Relaxed point defects in Y6Ge2SiS14 (P3)

Each is one defect in a periodic cell, named by the atoms that it adds and removes. Nearby atoms may have rearranged, and its site needn't be the most stable one. Unless it was free, the lattice is the bulk crystal's, which may come from another functional.

One interstitial H atom (Ge6HS42Si3Y18, charge +1), loosely relaxed in r2SCAN:
70
Lattice="9.8931 0 -5.7551 -4.9465 8.5677 -5.7551 4.9465 8.5677 5.7551" pbc="T T T"
Ge 4.943 8.557 -10.114
Y 5.39 5.544 -8.574
S 3.15 7.228 -8.378
S 7.044 7.757 -8.396
S 4.719 10.702 -8.153
H 4.854 9.49 -7.542
S 6.763 3.581 -7.13
S -0.302 9.481 -7.111
S 8.357 12.641 -7.105
Y 9.416 3.139 -5.979
Y 2.506 6.654 -5.754
Y -2.016 7.437 -5.82
Y 7.836 7.416 -5.757
Y 7.403 15.19 -5.842
S 5.249 6.384 -5.501
Y 4.488 11.684 -5.535
S 2.925 9.42 -5.438
S 6.705 9.899 -5.411
S 1.568 4.462 -4.296
S 8.012 4.856 -4.255
S 10.192 7.675 -4.285
S 0.296 7.757 -4.279
S 6.567 13.065 -4.238
S 3.057 13.608 -4.235
S 4.941 2.858 -4.139
Ge 4.96 8.553 -4.105
S 0.032 11.42 -4.135
S 9.882 11.455 -4.12
Ge -0.014 5.743 -3.388
Ge 9.875 5.677 -3.358
Ge 4.971 14.338 -3.342
Y 6.918 1.126 -2.906
Y 2.441 1.948 -2.9
Y 11.911 9.711 -2.912
Y -2.379 10.492 -2.923
Y 0.455 14.066 -2.866
Y 5.411 5.477 -2.838
Y 2.054 9.676 -2.791
Y 7.396 10.5 -2.802
S 7.092 7.676 -2.661
S 4.626 10.845 -2.663
S 3.142 7.132 -2.64
S 6.779 3.541 -1.339
S 3.414 4.052 -1.338
S -0.298 9.498 -1.313
S 9.621 9.49 -1.342
S 1.806 12.161 -1.33
S 8.372 12.654 -1.329
S -0.015 5.74 -1.198
S 9.879 5.655 -1.168
S 4.955 14.305 -1.164
Si 4.956 2.844 -0.487
Si -0.009 11.439 -0.465
Si 9.9 11.432 -0.489
Y 2.494 6.57 -0.015
Y 7.856 7.424 -0.039
Y 4.45 11.679 -0.014
S 1.71 1.351 0.185
S 5.243 6.363 0.226
S 2.891 9.385 0.195
S 12.824 9.435 0.199
S 6.673 9.909 0.2
S 0.263 15.002 0.237
S 10.207 7.755 1.447
S 1.52 4.355 1.47
Ge 4.939 8.555 1.52
S 3.031 13.589 1.459
S 4.604 10.829 2.982
S 3.14 7.154 3.051
S 7.033 7.751 3.075

One interstitial H atom (Ge6HS42Si3Y18, charge -1), loosely relaxed in r2SCAN:
70
Lattice="9.8931 0 -5.7551 -4.9465 8.5677 -5.7551 4.9465 8.5677 5.7551" pbc="T T T"
Ge 4.955 8.597 -9.864
Y 7.347 10.63 -8.559
Y 5.428 5.544 -8.522
Y 2.061 9.712 -8.53
S 3.154 7.18 -8.369
S 7.087 7.79 -8.413
S 4.607 10.884 -8.37
S 6.77 3.574 -7.062
S 8.345 12.786 -7.063
S -0.297 9.51 -7.041
Y 7.874 7.519 -5.765
Y 9.43 3.1 -5.738
Y 2.546 6.619 -5.708
Y -2.033 7.465 -5.715
Y 4.438 11.68 -5.722
Y 7.446 15.246 -5.728
S 5.312 6.4 -5.578
S 2.902 9.399 -5.453
S 6.674 10.012 -5.528
S 7.846 0.877 -5.438
S 1.563 4.427 -4.262
S 8.044 5.037 -4.272
S 10.237 7.778 -4.31
S 3.044 13.601 -4.256
S 0.335 7.709 -4.213
Ge 4.941 8.589 -4.19
S 6.505 13.052 -4.249
S 4.954 2.849 -4.103
S -0.021 11.451 -4.081
S 9.874 11.508 -4.092
Ge 9.943 5.785 -3.358
Ge -0.021 5.695 -3.337
Ge 4.932 14.333 -3.331
Y 5.527 5.453 -2.89
Y 7.363 10.547 -2.852
Y 0.439 14.11 -2.863
Y 2.426 1.945 -2.807
S 3.357 7.038 -2.847
Y 11.945 9.742 -2.835
S 7.093 7.759 -2.677
Y 2.002 9.506 -2.608
S 4.62 10.815 -2.639
S 3.444 4.088 -1.354
H 1.429 7.952 -1.392
S 6.771 3.565 -1.276
S 9.594 9.512 -1.339
S -0.419 9.643 -1.282
S 1.789 12.184 -1.333
S 8.364 12.652 -1.295
S -0.071 5.656 -1.159
S 9.901 5.753 -1.165
S 4.956 14.329 -1.142
Si 9.897 11.428 -0.452
Si 4.929 2.88 -0.418
Si -0.04 11.552 -0.443
Y 2.454 6.689 -0.225
Y 7.856 7.455 -0.039
Y 4.489 11.705 -0.039
S 5.243 6.436 0.227
S 1.733 1.379 0.291
S 2.962 9.478 0.285
S 6.686 9.923 0.28
S 0.291 15.012 0.33
S 1.613 4.51 1.464
S 10.185 7.772 1.508
S 3.035 13.556 1.485
Ge 4.939 8.583 1.598
S 4.633 10.819 3.149
S 3.162 7.253 3.183
S 7.053 7.742 3.167

One interstitial H atom (Ge6HS42Si3Y18, atomic moments summing to 0.7 μB), loosely relaxed in r2SCAN:
70
Lattice="9.8931 0 -5.7551 -4.9465 8.5677 -5.7551 4.9465 8.5677 5.7551" pbc="T T T"
Ge 4.958 8.593 -9.886
Y 7.366 10.629 -8.665
Y 5.418 5.541 -8.585
Y 2.056 9.731 -8.623
S 3.173 7.216 -8.369
S 7.061 7.794 -8.428
S 4.631 10.857 -8.365
S 6.774 3.619 -7.069
S -0.252 9.489 -7.053
S 8.293 12.759 -7.073
Y 9.43 3.1 -5.77
Y -2.024 7.457 -5.751
Y 7.888 7.483 -5.773
Y 7.438 15.234 -5.767
Y 2.532 6.631 -5.716
Y 4.46 11.698 -5.73
S 5.299 6.495 -5.484
S 6.594 9.899 -5.374
S 2.997 9.388 -5.337
S 8.033 5.016 -4.268
S 10.217 7.771 -4.289
S 1.579 4.457 -4.247
S 0.333 7.723 -4.216
S 6.521 13.045 -4.245
S 3.055 13.581 -4.247
S 4.966 2.875 -4.102
Ge 4.933 8.588 -4.141
S -0.008 11.438 -4.093
S 9.846 11.505 -4.089
Ge 9.929 5.768 -3.36
Ge -0.025 5.709 -3.34
Ge 4.944 14.323 -3.335
Y 0.435 14.084 -2.878
Y 2.446 1.955 -2.818
Y 5.549 5.453 -2.835
S 3.419 7.118 -2.844
Y 11.925 9.754 -2.834
Y 7.363 10.561 -2.768
S 7.052 7.782 -2.679
Y 1.964 9.52 -2.571
S 4.614 10.75 -2.638
H 1.425 7.927 -1.373
S 6.801 3.521 -1.277
S 3.458 4.085 -1.35
S 9.6 9.532 -1.319
S -0.497 9.647 -1.271
S 1.76 12.178 -1.322
S 8.393 12.704 -1.283
S -0.056 5.652 -1.164
S 9.881 5.76 -1.169
S 4.963 14.304 -1.148
Si 9.913 11.457 -0.451
Si 4.945 2.862 -0.432
Si -0.076 11.551 -0.439
Y 2.463 6.711 -0.169
Y 7.836 7.466 0.005
Y 4.491 11.685 -0.001
S 1.742 1.375 0.227
S 5.25 6.415 0.215
S 12.792 9.442 0.257
S 2.941 9.481 0.293
S 6.699 9.951 0.266
S 0.283 15.012 0.288
S 1.602 4.506 1.448
S 10.199 7.757 1.495
S 3.035 13.567 1.473
Ge 4.936 8.587 1.63
S 3.168 7.244 3.128
S 7.058 7.742 3.118
S 4.63 10.817 3.102
